Relaxed structures: I4/mmm MoSi2(001) on P-31m Li2ZrF6(10-10)

9 cells of MoSi2(001) on 4 of Li2ZrF6(10-10), with [010] along [0001]; the film is strained by +2.3% and −3.9% in the plane and +0.7% along its normal. The learned potential PET-MAD placed the film on the substrate, for up to three pairs of terminations. DFT then relaxed up to 6 Å on each side of the interface, with the rest of the substrate held and the rest of the film rigid, and the same atoms of each slab alone.

The interface (120 F, 40 Li, 27 Mo, 54 Si and 20 Zr atoms), relaxed in r2SCAN+rVV10:
261
Lattice="9.2211 0 0 0 9.8105 0 0 0 46.08" pbc="T T F"
F 1.221 0.965 6.685
F 5.831 0.965 6.685
F 3.382 3.938 6.685
F 7.993 3.938 6.685
F 1.221 5.87 6.685
F 5.831 5.87 6.685
F 3.382 8.843 6.685
F 7.993 8.843 6.685
Li 4.609 2.456 6.849
Li 9.22 2.456 6.849
Li 4.609 7.361 6.849
Li 9.22 7.361 6.849
Zr 2.304 0.001 8.077
Zr 6.914 0.001 8.077
F 3.539 1.601 8.107
F 8.149 1.601 8.107
F 1.069 3.304 8.11
F 5.679 3.304 8.11
Zr 2.304 4.907 8.077
Zr 6.914 4.907 8.077
F 3.539 6.506 8.107
F 8.149 6.506 8.107
F 1.069 8.21 8.11
F 5.679 8.21 8.11
F 1.124 0.809 9.519
F 5.735 0.809 9.519
F 3.484 4.094 9.519
F 8.094 4.094 9.519
F 1.124 5.714 9.519
F 5.735 5.714 9.519
F 3.484 8.999 9.519
F 8.094 8.999 9.519
Li -0.001 2.457 9.577
Li 4.61 2.457 9.577
Li -0.001 7.362 9.577
Li 4.61 7.362 9.577
Li 4.609 0 10.959
Li 9.22 0 10.959
F 3.489 1.637 10.967
F 8.1 1.637 10.967
F 1.121 3.268 10.966
F 5.732 3.268 10.966
Li 4.609 4.905 10.959
Li 9.22 4.905 10.959
F 3.489 6.542 10.967
F 8.1 6.542 10.967
F 1.121 8.173 10.966
F 5.732 8.173 10.966
F 1.115 0.816 12.391
F 5.725 0.816 12.391
Zr 2.305 2.453 12.391
Zr 6.916 2.453 12.391
F 3.496 4.089 12.391
F 8.106 4.089 12.391
F 1.115 5.722 12.391
F 5.725 5.722 12.391
Zr 2.305 7.358 12.391
Zr 6.916 7.358 12.391
F 3.496 8.994 12.391
F 8.106 8.994 12.391
Li 0 0 13.807
Li 4.611 0 13.807
F 3.496 1.635 13.808
F 8.106 1.635 13.808
F 1.115 3.271 13.808
F 5.725 3.271 13.808
Li 0 4.905 13.807
Li 4.611 4.905 13.807
F 3.496 6.54 13.808
F 8.106 6.54 13.808
F 1.115 8.176 13.808
F 5.725 8.176 13.808
F 1.115 0.818 15.222
F 5.725 0.818 15.222
Li 0 2.453 15.223
Li 4.611 2.453 15.223
F 3.496 4.087 15.222
F 8.106 4.087 15.222
F 1.115 5.723 15.222
F 5.725 5.723 15.222
Li 0 7.358 15.223
Li 4.611 7.358 15.223
F 3.496 8.992 15.222
F 8.106 8.992 15.222
Zr 2.305 0 16.639
Zr 6.916 0 16.639
F 3.496 1.636 16.639
F 8.106 1.636 16.639
F 1.115 3.269 16.639
F 5.725 3.269 16.639
Zr 2.305 4.905 16.639
Zr 6.916 4.905 16.639
F 3.496 6.542 16.639
F 8.106 6.542 16.639
F 1.115 8.174 16.639
F 5.725 8.174 16.639
F 1.115 0.818 18.056
F 5.725 0.818 18.056
Li 0 2.453 18.055
Li 4.611 2.453 18.055
F 3.496 4.087 18.056
F 8.106 4.087 18.056
F 1.115 5.723 18.056
F 5.725 5.723 18.056
Li 0 7.358 18.055
Li 4.611 7.358 18.055
F 3.496 8.992 18.056
F 8.106 8.992 18.056
Li 0 0 19.471
Li 4.611 0 19.471
F 3.496 1.635 19.47
F 8.106 1.635 19.47
F 1.115 3.271 19.47
F 5.725 3.271 19.47
Li 0 4.905 19.471
Li 4.611 4.905 19.471
F 3.496 6.54 19.47
F 8.106 6.54 19.47
F 1.115 8.176 19.47
F 5.725 8.176 19.47
F 1.115 0.816 20.887
F 5.725 0.816 20.887
Zr 2.305 2.453 20.887
Zr 6.916 2.453 20.887
F 3.496 4.089 20.887
F 8.106 4.089 20.887
F 1.115 5.722 20.887
F 5.725 5.722 20.887
Zr 2.305 7.358 20.887
Zr 6.916 7.358 20.887
F 3.496 8.994 20.887
F 8.106 8.994 20.887
Li 0.001 0 22.312
Li 4.612 0.001 22.314
F 3.491 1.639 22.308
F 8.101 1.636 22.306
F 1.119 3.269 22.305
F 5.73 3.266 22.307
Li 4.61 4.905 22.314
Li 9.22 4.906 22.312
F 3.49 6.544 22.308
F 8.102 6.545 22.308
F 1.119 8.171 22.308
F 5.732 8.173 22.308
F 1.126 0.816 23.724
F 5.733 0.815 23.737
Li -0.001 2.453 23.697
Li 4.611 2.453 23.705
F 3.49 4.091 23.736
F 8.095 4.091 23.724
F 1.125 5.722 23.733
F 5.735 5.723 23.725
Li 0.001 7.358 23.706
Li 4.61 7.359 23.707
F 3.486 8.995 23.726
F 8.096 8.994 23.734
Zr 2.306 0.001 25.161
F 3.541 1.605 25.164
F 8.145 1.605 25.154
F 1.077 3.3 25.15
F 5.683 3.301 25.163
Zr 2.303 4.908 25.165
Zr 6.914 4.907 25.16
F 3.534 6.511 25.166
F 8.142 6.514 25.164
F 1.076 8.206 25.166
F 5.686 8.206 25.169
Zr 6.918 9.808 25.167
Li 0.002 2.455 26.433
F 1.214 0.955 26.548
Li 4.613 2.454 26.453
F 8.01 3.954 26.543
F 5.807 5.832 26.548
Li -0.001 7.358 26.452
Li 4.606 7.359 26.464
F 5.836 0.952 26.577
F 3.387 3.954 26.574
F 1.212 5.828 26.562
F 3.41 8.886 26.55
F 8.007 8.886 26.568
Si 0.012 0.737 29.412
Si 3.078 0.741 29.385
Si 6.16 0.753 29.43
Si 0.007 4.035 29.41
Si 3.079 4.021 29.43
Si 6.162 4.028 29.381
Si 0.01 7.29 29.382
Si 3.073 7.299 29.385
Si 6.167 7.282 29.391
Mo 1.546 2.385 30.616
Mo 4.62 2.386 30.598
Mo 7.695 2.386 30.614
Mo 1.548 5.654 30.622
Mo 4.619 5.655 30.611
Mo 7.692 5.655 30.614
Mo 1.547 8.927 30.614
Mo 4.621 8.926 30.608
Mo 7.692 8.929 30.622
Si 0.01 0.751 31.904
Si 3.084 0.75 31.892
Si 6.155 0.751 31.907
Si 0.009 4.021 31.903
Si 3.085 4.021 31.908
Si 6.156 4.021 31.891
Si 0.01 7.291 31.894
Si 3.084 7.291 31.894
Si 6.156 7.291 31.896
Si 1.547 2.384 33.209
Si 4.621 2.386 33.208
Si 7.694 2.388 33.208
Si 1.546 5.66 33.21
Si 4.622 5.657 33.209
Si 7.694 5.657 33.209
Si 1.547 8.925 33.209
Si 4.619 8.925 33.208
Si 7.695 8.923 33.21
Mo 0.01 0.751 34.51
Mo 3.084 0.751 34.51
Mo 6.157 0.751 34.51
Mo 0.01 4.021 34.51
Mo 3.084 4.021 34.51
Mo 6.157 4.021 34.51
Mo 0.01 7.291 34.51
Mo 3.084 7.291 34.51
Mo 6.157 7.291 34.51
Si 1.547 2.386 35.789
Si 4.621 2.386 35.789
Si 7.694 2.386 35.789
Si 1.547 5.657 35.789
Si 4.621 5.657 35.789
Si 7.694 5.657 35.789
Si 1.547 8.927 35.789
Si 4.621 8.927 35.789
Si 7.694 8.927 35.789
Si 0.013 0.75 37.099
Si 3.086 0.75 37.099
Si 6.16 0.75 37.099
Si 0.013 4.02 37.099
Si 3.086 4.02 37.099
Si 6.16 4.02 37.099
Si 0.013 7.29 37.099
Si 3.086 7.29 37.099
Si 6.16 7.29 37.099
Mo 1.549 2.384 38.348
Mo 4.622 2.384 38.348
Mo 7.696 2.384 38.348
Mo 1.549 5.654 38.348
Mo 4.622 5.654 38.348
Mo 7.696 5.654 38.348
Mo 1.549 8.924 38.348
Mo 4.622 8.924 38.348
Mo 7.696 8.924 38.348
Si 0.015 0.747 39.609
Si 3.089 0.747 39.609
Si 6.162 0.747 39.609
Si 0.015 4.018 39.609
Si 3.089 4.018 39.609
Si 6.162 4.018 39.609
Si 0.015 7.288 39.609
Si 3.089 7.288 39.609
Si 6.162 7.288 39.609

The strained slab of I4/mmm MoSi2(001) alone (27 Mo and 54 Si atoms), relaxed in r2SCAN+rVV10:
81
Lattice="9.2211 0 0 0 9.8105 0 0 0 24" pbc="T T F"
Si 0.007 0.757 6.889
Si 3.081 0.757 6.889
Si 6.155 0.757 6.889
Si 0.007 4.027 6.889
Si 3.081 4.027 6.889
Si 6.155 4.027 6.889
Si 0.007 7.297 6.889
Si 3.081 7.297 6.889
Si 6.155 7.297 6.889
Mo 1.544 2.392 8.104
Mo 4.618 2.392 8.104
Mo 7.691 2.392 8.104
Mo 1.544 5.662 8.104
Mo 4.618 5.662 8.104
Mo 7.691 5.662 8.104
Mo 1.544 8.933 8.104
Mo 4.618 8.933 8.104
Mo 7.691 8.933 8.104
Si 0.007 0.757 9.39
Si 3.081 0.757 9.39
Si 6.154 0.757 9.39
Si 0.007 4.027 9.39
Si 3.081 4.027 9.39
Si 6.154 4.027 9.39
Si 0.007 7.298 9.39
Si 3.081 7.298 9.39
Si 6.154 7.298 9.39
Si 1.543 2.392 10.701
Si 4.616 2.392 10.701
Si 7.69 2.392 10.701
Si 1.543 5.663 10.701
Si 4.616 5.663 10.701
Si 7.69 5.663 10.701
Si 1.543 8.933 10.701
Si 4.616 8.933 10.701
Si 7.69 8.933 10.701
Mo 0.006 0.757 12.001
Mo 3.079 0.757 12.001
Mo 6.153 0.757 12.001
Mo 0.006 4.027 12.001
Mo 3.079 4.027 12.001
Mo 6.153 4.027 12.001
Mo 0.006 7.298 12.001
Mo 3.079 7.298 12.001
Mo 6.153 7.298 12.001
Si 1.542 2.393 13.281
Si 4.616 2.393 13.281
Si 7.69 2.393 13.281
Si 1.542 5.663 13.281
Si 4.616 5.663 13.281
Si 7.69 5.663 13.281
Si 1.542 8.933 13.281
Si 4.616 8.933 13.281
Si 7.69 8.933 13.281
Si 0.008 0.756 14.591
Si 3.082 0.756 14.591
Si 6.155 0.756 14.591
Si 0.008 4.026 14.591
Si 3.082 4.026 14.591
Si 6.155 4.026 14.591
Si 0.008 7.296 14.591
Si 3.082 7.296 14.591
Si 6.155 7.296 14.591
Mo 1.544 2.39 15.839
Mo 4.618 2.39 15.839
Mo 7.691 2.39 15.839
Mo 1.544 5.66 15.839
Mo 4.618 5.66 15.839
Mo 7.691 5.66 15.839
Mo 1.544 8.93 15.839
Mo 4.618 8.93 15.839
Mo 7.691 8.93 15.839
Si 0.011 0.754 17.101
Si 3.084 0.754 17.101
Si 6.158 0.754 17.101
Si 0.011 4.024 17.101
Si 3.084 4.024 17.101
Si 6.158 4.024 17.101
Si 0.011 7.294 17.101
Si 3.084 7.294 17.101
Si 6.158 7.294 17.101
